Relaxed surfaces of GeO2 (P42/mnm)

Miller indices refer to the conventional cell with roughly a = 4.4 Å, c = 2.9 Å. A slab's termination, or an adsorbate's site, needn't be the most stable one. Unless it was free, the lattice is the bulk crystal's, which may come from another functional.

A (100) slab (8 Ge and 16 O atoms), relaxed in r2SCAN+rVV10:
24
Lattice="2.869 0 0 0 4.3971 0 0 0 30.9988" pbc="T T F"
O 1.435 3.755 6.83
Ge 0 4.285 7.797
O 1.435 0.968 8.569
O 0 3.089 9.184
Ge 1.435 2.167 9.995
O 0 1.307 10.839
O 1.435 3.505 11.353
Ge 0 4.366 12.199
O 1.435 0.83 13.047
O 0 3.028 13.55
Ge 1.435 2.169 14.399
O 0 1.311 15.25
O 1.435 3.509 15.749
Ge 0 4.368 16.599
O 1.435 0.829 17.449
O 0 3.029 17.952
Ge 1.435 2.167 18.8
O 0 1.306 19.645
O 1.435 3.506 20.16
Ge 0 4.365 21.004
O 1.435 0.89 21.815
O 0 3.166 22.43
Ge 1.435 2.087 23.202
O 0 1.556 24.169

A (110) slab (10 Ge and 20 O atoms), relaxed in r2SCAN+rVV10:
30
Lattice="2.869 0 0 0 6.2185 0 0 0 28.7537" pbc="T T F"
O 0 0 6.891
Ge 1.435 0 7.96
O 1.435 1.955 8.011
O 1.435 4.264 8.011
Ge 0 3.109 8.29
O 0 0 9.334
O 0 3.109 10.086
Ge 0 0 11.199
O 1.435 1.224 11.266
Ge 1.435 3.109 11.323
O 1.435 4.994 11.266
O 0 3.109 12.489
O 0 0 13.155
Ge 1.435 0 14.377
O 1.435 1.907 14.377
Ge 0 3.109 14.377
O 1.435 4.311 14.377
O 0 0 15.598
O 0 3.109 16.264
Ge 1.435 3.109 17.431
O 1.435 1.224 17.487
O 1.435 4.994 17.487
Ge 0 0 17.555
O 0 3.109 18.668
O 0 0 19.419
Ge 0 3.109 20.464
O 1.435 1.955 20.742
O 1.435 4.264 20.742
Ge 1.435 0 20.794
O 0 0 21.863

A (310) slab (16 Ge and 32 O atoms), relaxed in r2SCAN+rVV10 with the first 20 atoms held:
48
Lattice="2.869 0 0 0 13.905 0 0 0 26.6452" pbc="T T F"
O 1.435 1.7 11.121
O 0 13.365 11.352
Ge 0 2.781 11.662
Ge 1.435 9.733 11.662
O 0 6.102 11.972
O 1.435 3.862 12.202
O 1.435 11.434 12.512
O 0 9.193 12.743
Ge 1.435 5.562 13.052
Ge 0 12.514 13.052
O 0 1.931 13.362
O 1.435 13.595 13.593
O 1.435 7.262 13.902
O 0 5.022 14.133
Ge 1.435 1.39 14.443
Ge 0 8.343 14.443
O 0 11.664 14.753
O 1.435 9.424 14.983
O 1.435 3.091 15.293
O 0 0.85 15.524
O 1.435 0.314 6.77
Ge 0 1.187 7.473
O 1.435 2.422 7.843
O 0 4.714 7.796
O 1.435 10.218 8.157
Ge 1.435 4.101 8.675
Ge 0 11.043 8.897
O 0 0.558 9.207
O 1.435 12.271 9.343
O 1.435 6.05 9.587
O 0 3.64 9.981
Ge 1.435 0.004 10.271
Ge 0 6.885 10.334
O 0 10.274 10.581
O 1.435 8.091 10.714
Ge 0 4.177 15.83
Ge 1.435 11.015 15.921
O 0 7.562 16.153
O 1.435 5.252 16.368
O 0 10.627 16.947
O 1.435 12.864 16.926
Ge 0 0.062 17.146
Ge 1.435 6.882 17.253
O 0 3.372 17.539
O 1.435 1.04 17.974
O 0 6.67 18.347
Ge 1.435 2.768 18.71
O 0 2.659 19.802

A (210) slab (12 Ge and 24 O atoms), relaxed in r2SCAN+rVV10 with the first 16 atoms held:
36
Lattice="2.869 0 0 0 9.8323 0 0 0 26.244" pbc="T T F"
O 1.435 2.787 10.883
O 0 7.265 11.102
Ge 0 3.933 11.265
O 0 0.601 11.428
O 1.435 5.079 11.647
Ge 1.435 6.883 12.248
O 1.435 8.686 12.849
O 0 3.332 13.068
Ge 0 0 13.231
O 0 6.5 13.395
O 1.435 1.146 13.614
Ge 1.435 2.95 14.215
O 1.435 4.753 14.816
O 0 9.231 15.035
Ge 0 5.899 15.198
O 0 2.568 15.361
O 1.435 0.813 6.776
O 0 5.304 7.164
Ge 0 1.786 7.338
O 1.435 3.049 7.549
Ge 1.435 4.848 8.131
O 1.435 6.88 8.758
O 0 1.369 9.149
Ge 0 7.83 9.378
O 0 4.539 9.48
O 1.435 9.065 9.587
Ge 1.435 1.02 10.289
O 1.435 7.007 15.55
Ge 1.435 8.739 16.275
O 1.435 0.858 16.994
O 0 5.289 16.995
Ge 0 1.998 17.074
O 0 8.453 17.334
O 1.435 3.058 17.769
Ge 1.435 4.897 18.238
O 0 4.93 19.341

A (100) slab (12 Ge and 24 O atoms), relaxed in r2SCAN+rVV10 with the first 12 atoms held:
36
Lattice="2.869 0 0 0 4.3971 0 0 0 39.7931" pbc="T T F"
O 1.435 3.543 15.744
Ge 0 0 16.599
O 1.435 0.854 17.453
O 0 3.053 17.943
Ge 1.435 2.199 18.797
O 0 1.344 19.652
O 1.435 3.543 20.141
Ge 0 0 20.996
O 1.435 0.854 21.85
O 0 3.053 22.34
Ge 1.435 2.199 23.194
O 0 1.344 24.049
O 1.435 3.785 6.831
Ge 0 4.315 7.797
O 1.435 0.998 8.569
O 0 3.119 9.185
Ge 1.435 2.196 9.995
O 0 1.337 10.84
O 1.435 3.534 11.354
Ge 0 4.395 12.199
O 1.435 0.859 13.048
O 0 3.056 13.548
Ge 1.435 2.199 14.399
O 0 1.343 15.253
O 1.435 3.542 24.54
Ge 0 0.001 25.394
O 1.435 0.858 26.245
O 0 3.058 26.745
Ge 1.435 2.197 27.594
O 0 1.336 28.439
O 1.435 3.535 28.954
Ge 0 4.395 29.798
O 1.435 0.921 30.608
O 0 3.197 31.224
Ge 1.435 2.117 31.996
O 0 1.587 32.963

A (110) slab (14 Ge and 28 O atoms), relaxed in r2SCAN+rVV10 with the first 8 atoms held:
42
Lattice="2.869 0 0 0 6.2185 0 0 0 34.9722" pbc="T T F"
O 0 0 15.585
O 0 3.109 16.278
Ge 0 0 17.486
O 1.435 1.208 17.486
Ge 1.435 3.109 17.486
O 1.435 5.01 17.486
O 0 3.109 18.694
O 0 0 19.387
O 0 0 6.887
Ge 1.435 0 7.956
O 1.435 1.955 8.017
O 1.435 4.264 8.017
Ge 0 3.109 8.299
O 0 0 9.33
O 0 3.109 10.095
Ge 0 0 11.189
O 1.435 1.223 11.264
Ge 1.435 3.109 11.336
O 1.435 4.995 11.264
O 0 3.109 12.501
O 0 0 13.148
Ge 1.435 0 14.357
O 1.435 1.904 14.38
Ge 0 3.109 14.402
O 1.435 4.315 14.38
Ge 1.435 0 20.616
O 1.435 1.904 20.592
Ge 0 3.109 20.57
O 1.435 4.315 20.592
O 0 0 21.824
O 0 3.109 22.471
Ge 1.435 3.109 23.637
O 1.435 1.223 23.708
O 1.435 4.995 23.708
Ge 0 0 23.783
O 0 3.109 24.877
O 0 0 25.642
Ge 0 3.109 26.674
Ge 1.435 0 27.016
O 1.435 1.955 26.955
O 1.435 4.264 26.955
O 0 0 28.085
